Relaxed structures: Fm-3m Au(111) on Fm-3m Al(100)

12 cells of Au(111) on 11 of Al(100), with [10-1] along [01-2]; the film is strained by +2.4% and −3.3% in the plane and +0.6% along its normal. The learned potential PET-MAD placed the film on the substrate, for up to three pairs of terminations. DFT then relaxed up to 6 Å on each side of the interface, with the rest of the substrate held and the rest of the film rigid, and the same atoms of each slab alone.

The interface (Al66Au60), relaxed in r2SCAN+rVV10:
126
Lattice="2.8127 8.4381 0 -8.4381 5.6254 0 0 0 35.84" pbc="T T F"
Al -1.409 1.403 7.013
Al -4.221 4.216 7.013
Al -1.409 4.216 7.013
Al 1.404 4.216 7.013
Al -7.034 7.028 7.013
Al -4.221 7.028 7.013
Al -1.409 7.028 7.013
Al 1.404 7.028 7.013
Al -4.221 9.841 7.013
Al -1.409 9.841 7.013
Al -4.221 12.654 7.013
Al -2.815 2.811 9.042
Al -0.002 2.811 9.042
Al -5.628 5.624 9.042
Al -2.815 5.624 9.042
Al -0.003 5.624 9.042
Al -5.628 8.436 9.042
Al -2.815 8.436 9.042
Al -0.002 8.436 9.042
Al 2.81 8.436 9.042
Al -5.628 11.249 9.042
Al -2.815 11.249 9.042
Al -1.407 1.406 11.056
Al -4.219 4.219 11.056
Al -1.407 4.219 11.056
Al 1.406 4.219 11.056
Al -7.032 7.032 11.056
Al -4.219 7.032 11.056
Al -1.407 7.032 11.056
Al 1.406 7.032 11.056
Al -4.219 9.844 11.056
Al -1.407 9.844 11.056
Al -4.219 12.657 11.056
Al 0.008 2.803 13.049
Al -2.817 5.619 13.048
Al 0.009 5.631 13.047
Al -5.624 8.438 13.05
Al -2.813 2.794 13.059
Al -8.431 5.623 13.067
Al -5.632 5.617 13.06
Al -2.817 8.444 13.053
Al 0.003 8.451 13.06
Al -2.815 11.248 13.07
Al -5.612 11.257 13.062
Al -4.224 4.172 15.031
Al -1.399 4.205 14.967
Al 1.4 4.241 14.987
Al -7.01 7.037 15.015
Al -4.21 7.01 14.985
Al -1.402 7.037 14.981
Al 1.426 7.072 15.035
Al -4.236 9.836 15.026
Al -1.38 1.423 15.076
Al -1.426 9.813 15.082
Al -4.209 12.658 15.113
Al -2.738 5.536 16.903
Al -0.049 5.696 16.922
Al -5.636 8.44 16.867
Al -0.025 2.973 16.981
Al -5.452 5.55 17.034
Al -2.802 8.254 17.003
Al -5.761 11.338 17.042
Al -2.917 2.778 17.057
Al -8.224 5.831 17.141
Al 0.128 8.452 17.07
Al -2.985 11.042 17.138
Au -1.708 4.195 18.919
Au 1.049 4.831 19.044
Au -1.002 7.036 18.967
Au -4.533 3.615 19.078
Au -3.749 6.388 19.055
Au 1.811 7.616 19.091
Au 0.06 2.003 19.268
Au -6.556 5.586 19.273
Au -5.552 8.434 19.329
Au -2.743 9.246 19.275
Au 0.062 9.844 19.256
Au -4.599 11.274 19.268
Au -3.41 4.73 21.523
Au -0.641 5.41 21.468
Au -1.561 2.632 21.599
Au -8.167 6.082 21.639
Au -5.307 6.806 21.634
Au -2.498 7.502 21.558
Au 0.282 8.19 21.582
Au -7.209 8.943 21.62
Au -1.537 10.365 21.631
Au -6.285 11.731 21.582
Au -3.412 12.45 21.63
Au -4.366 9.644 21.667
Au -1.336 0.995 23.985
Au -3.211 3.104 23.985
Au -0.398 3.807 23.985
Au -5.086 5.214 23.985
Au -2.273 5.917 23.985
Au 0.539 6.62 23.985
Au -6.961 7.323 23.985
Au -4.149 8.026 23.985
Au -1.336 8.729 23.985
Au -6.024 10.136 23.985
Au -3.211 10.839 23.985
Au -5.086 12.949 23.985
Au -0.094 2.159 26.371
Au -4.782 3.566 26.371
Au -1.969 4.269 26.371
Au 0.844 4.972 26.371
Au -6.657 5.675 26.371
Au -3.844 6.379 26.371
Au -1.032 7.082 26.371
Au 1.781 7.785 26.371
Au -5.72 8.488 26.371
Au -2.907 9.191 26.371
Au -0.094 9.894 26.371
Au -4.782 11.301 26.371
Au -1.667 2.628 28.818
Au -3.542 4.738 28.818
Au -0.73 5.441 28.818
Au -8.23 6.144 28.818
Au -5.418 6.847 28.818
Au -2.605 7.551 28.818
Au 0.208 8.254 28.818
Au -7.293 8.957 28.818
Au -4.48 9.66 28.818
Au -1.667 10.363 28.818
Au -6.355 11.77 28.818
Au -3.542 12.473 28.818

The strained slab of Fm-3m Au(111) alone (Au60), relaxed in r2SCAN+rVV10:
60
Lattice="2.8127 8.4381 0 -8.4381 5.6254 0 0 0 23.04" pbc="T T F"
Au 0.121 2.084 6.781
Au -4.567 3.491 6.78
Au -1.754 4.194 6.781
Au 1.058 4.897 6.781
Au -6.443 5.6 6.78
Au -3.63 6.303 6.781
Au -0.817 7.006 6.781
Au 1.996 7.71 6.78
Au -5.505 8.413 6.781
Au -2.692 9.116 6.781
Au 0.121 9.819 6.781
Au -4.567 11.226 6.78
Au -1.507 2.555 9.169
Au -3.382 4.664 9.169
Au -0.57 5.368 9.169
Au -8.07 6.071 9.169
Au -5.258 6.774 9.169
Au -2.445 7.477 9.169
Au 0.368 8.18 9.169
Au -7.133 8.883 9.169
Au -4.32 9.587 9.169
Au -1.507 10.29 9.169
Au -6.195 11.696 9.169
Au -3.382 12.399 9.169
Au -1.254 0.93 11.522
Au -3.129 3.04 11.522
Au -0.317 3.743 11.522
Au -5.005 5.149 11.522
Au -2.192 5.852 11.522
Au 0.621 6.556 11.522
Au -6.88 7.259 11.522
Au -4.067 7.962 11.522
Au -1.254 8.665 11.522
Au -5.942 10.071 11.522
Au -3.129 10.775 11.522
Au -5.005 12.884 11.522
Au -0.013 2.095 13.908
Au -4.7 3.501 13.908
Au -1.888 4.205 13.908
Au 0.925 4.908 13.908
Au -6.575 5.611 13.908
Au -3.763 6.314 13.908
Au -0.95 7.017 13.908
Au 1.863 7.72 13.908
Au -5.638 8.424 13.908
Au -2.825 9.127 13.908
Au -0.013 9.83 13.908
Au -4.7 11.236 13.908
Au -1.586 2.564 16.356
Au -3.461 4.673 16.356
Au -0.648 5.377 16.356
Au -8.149 6.08 16.356
Au -5.336 6.783 16.356
Au -2.523 7.486 16.356
Au 0.29 8.189 16.356
Au -7.211 8.892 16.356
Au -4.398 9.596 16.356
Au -1.586 10.299 16.356
Au -6.274 11.705 16.356
Au -3.461 12.408 16.356
